Relaxed crystal structures

Bi6FeNb3O18 (P1), relaxed in r2SCAN:
{"group": "P1", "cell": {"a": 5.434, "b": 5.494, "c": 13.112, "alpha": 90.18, "beta": 101.68, "gamma": 90.24}, "sites": [["Bi", "1a", 0, 0, 0], ["Bi", "1a", 0.041, 0.5091, 0.1952], ["Bi", "1a", 0.2676, 0.5076, 0.6148], ["Bi", "1a", 0.4444, 0.4725, -0.0037], ["Bi", "1a", 0.5904, 0.9901, 0.1996], ["Bi", "1a", 0.746, 1.0125, 0.6149], ["Fe", "1a", 0.3361, 0.0635, 0.7782], ["Nb", "1a", 0.1695, 0.059, 0.4268], ["Nb", "1a", 0.6689, 0.5608, 0.4271], ["Nb", "1a", 0.8434, 0.569, 0.7786], ["O", "1a", 0.0289, 0.305, 0.7296], ["O", "1a", 0.0279, 0.0684, 0.2863], ["O", "1a", 0.0959, 0.7971, 0.7325], ["O", "1a", 0.2481, 0.2736, 0.0998], ["O", "1a", 0.2715, 0.7688, 0.0998], ["O", "1a", 0.3306, 0.112, 0.595], ["O", "1a", 0.3478, 0.0933, 0.9204], ["O", "1a", 0.3693, 0.3799, 0.4225], ["O", "1a", 0.4669, 0.8807, 0.4255], ["O", "1a", 0.5298, 0.39, 0.7658], ["O", "1a", 0.6423, 0.884, 0.7657], ["O", "1a", 0.6698, 0.589, 0.2863], ["O", "1a", 0.6717, 0.6076, 0.5959], ["O", "1a", 0.7514, 0.2747, 0.1002], ["O", "1a", 0.7792, 0.7737, 0.1024], ["O", "1a", 0.9064, 0.3061, 0.4669], ["O", "1a", 0.9681, 0.5622, 0.9187], ["O", "1a", 0.972, 0.8052, 0.4696]]}

Ba3FeNb2O9 (P-3m1), relaxed in r2SCAN:
{"group": "P-3m1", "cell": {"a": 5.791, "c": 7.068}, "sites": [["Ba", "1a", 0, 0, 0], ["Ba", "2d", "1/3", "2/3", 0.3349], ["Fe", "1b", 0, 0, 0.5], ["Nb", "2d", "1/3", "2/3", 0.8229], ["O", "3e", 0.5, 0, 0], ["O", "6i", 0.1715, 0.8285, 0.6728]]}

Mg2NiNb2O8 (C2/c), relaxed in r2SCAN:
{"group": "C2/c", "cell": {"a": 18.711, "b": 5.913, "c": 5.113, "beta": 90.74}, "sites": [["Mg", "8f", 0.2292, 0.141, 0.253], ["Ni", "4e", 0, 0.1439, 0.25], ["Nb", "8f", 0.1137, 0.3296, 0.7546], ["O", "8f", 0.0576, 0.1204, 0.9167], ["O", "8f", 0.0686, 0.387, 0.4147], ["O", "8f", 0.1865, 0.3967, 0.0414], ["O", "8f", 0.1899, 0.1448, 0.614]]}

CuMg2Nb2O8 (C2/c), relaxed in r2SCAN:
{"group": "C2/c", "cell": {"a": 18.863, "b": 5.829, "c": 5.207, "beta": 93.08}, "sites": [["Mg", "8f", 0.2282, 0.1438, 0.2531], ["Cu", "4e", 0, 0.1529, 0.25], ["Nb", "8f", 0.1145, 0.3269, 0.7364], ["O", "8f", 0.0618, 0.1033, 0.8703], ["O", "8f", 0.0675, 0.3886, 0.3957], ["O", "8f", 0.1853, 0.3952, 0.0317], ["O", "8f", 0.1914, 0.1449, 0.6061]]}

Ba2FeNbO6 (Fm-3m), relaxed in r2SCANh:
{"group": "Fm-3m", "cell": {"a": 8.093}, "sites": [["Ba", "8c", 0.25, 0.25, 0.25], ["Fe", "4a", 0, 0, 0], ["Nb", "4b", 0.5, 0.5, 0.5], ["O", "24e", 0.2535, 0, 0]]}
